Relaxed crystal structures

LuCuSi (P63/mmc), relaxed in PBEsol:
{"group": "P6_3/mmc", "cell": {"a": 4.061, "c": 7.089}, "sites": [["Lu", "2a", 0, 0, 0], ["Cu", "2c", "1/3", "2/3", 0.25], ["Si", "2d", "1/3", "2/3", 0.75]]}

ZrCuSi (P63/mmc), relaxed in PBEsol:
{"group": "P6_3/mmc", "cell": {"a": 3.981, "c": 6.741}, "sites": [["Zr", "2a", 0, 0, 0], ["Cu", "2c", "1/3", "2/3", 0.25], ["Si", "2d", "1/3", "2/3", 0.75]]}

YNiSi (P63/mmc), relaxed in r2SCAN:
{"group": "P6_3/mmc", "cell": {"a": 3.927, "c": 8.163}, "sites": [["Y", "2a", 0, 0, 0], ["Ni", "2c", "1/3", "2/3", 0.25], ["Si", "2d", "1/3", "2/3", 0.75]]}

YNiSi (I41md), relaxed in PBEsol:
{"group": "I4_1md", "cell": {"a": 3.958, "c": 13.484}, "sites": [["Y", "4a", 0, 0, 0], ["Ni", "4a", 0, 0, 0.4131], ["Si", "4a", 0, 0, 0.5817]]}

ThCoSi (I41md), relaxed in PBEsol:
{"group": "I4_1md", "cell": {"a": 4.064, "c": 13.513}, "sites": [["Th", "4a", 0, 0, 0], ["Co", "4a", 0, 0, 0.4065], ["Si", "4a", 0, 0, 0.5776]]}

YNiSi (I41md), relaxed in r2SCAN:
{"group": "I4_1md", "cell": {"a": 3.997, "c": 13.544}, "sites": [["Y", "4a", 0, 0, 0], ["Ni", "4a", 0, 0, 0.4127], ["Si", "4a", 0, 0, 0.5816]]}
